Relaxed surfaces of Mg2RuSi2 (C2/m)

Miller indices refer to the conventional cell with roughly a = 9.9 Å, b = 4.1 Å, c = 9.6 Å, beta = 118.4°. A slab's termination, or an adsorbate's site, needn't be the most stable one. Unless it was free, the lattice is the bulk crystal's, which may come from another functional.

A (20-1) slab (12 Mg, 6 Ru and 12 Si atoms), relaxed in r2SCAN:
30
Lattice="4.0423 0 0 2.0211 8.4495 0 0 0 27.5895" pbc="T T F"
Mg 2.021 1.293 7.47
Si 2.021 7.563 7.462
Mg 2.021 4.884 7.678
Si 4.042 2.953 8.257
Ru 4.042 7.055 8.446
Ru 4.042 0.772 9.226
Si 4.042 4.932 9.562
Si 2.021 0.127 10.231
Mg 2.021 2.924 10.295
Mg 2.021 6.596 10.533
Mg 4.042 1.059 12.126
Mg 4.042 4.739 12.439
Si 4.042 7.501 12.399
Si 2.021 2.723 13.173
Ru 2.021 6.865 13.389
Ru 2.021 0.581 14.2
Si 2.021 4.723 14.416
Mg 4.042 2.707 15.151
Si 2.021 8.395 15.191
Mg 4.042 6.387 15.463
Mg 2.021 0.85 17.057
Mg 2.021 4.522 17.295
Si 2.021 7.319 17.359
Si 4.042 2.515 18.028
Ru 4.042 6.674 18.363
Ru 4.042 0.391 19.143
Si 4.042 4.493 19.332
Mg 2.021 2.563 19.912
Mg 2.021 6.153 20.119
Si 4.042 8.333 20.128

A (001) slab (8 Mg, 4 Ru and 8 Si atoms), relaxed in r2SCAN:
20
Lattice="4.0423 0 0 2.0211 4.927 0 0 0 29.424" pbc="T T F"
Si 4.042 1.949 7.302
Mg 2.021 3.919 7.27
Mg 2.021 1.065 8.983
Ru 4.042 3.125 9.382
Si 2.021 4.163 9.987
Si 4.042 1.424 11.015
Ru 2.021 2.444 11.598
Mg 4.042 4.517 12.007
Si 2.021 3.553 13.688
Mg 4.042 1.563 13.779
Mg 4.042 4.397 15.645
Si 2.021 2.406 15.736
Mg 4.042 1.442 17.417
Ru 2.021 3.515 17.826
Si 4.042 4.535 18.409
Si 2.021 1.796 19.437
Ru 4.042 2.834 20.042
Mg 2.021 4.894 20.441
Si 4.042 4.01 22.122
Mg 2.021 2.04 22.154
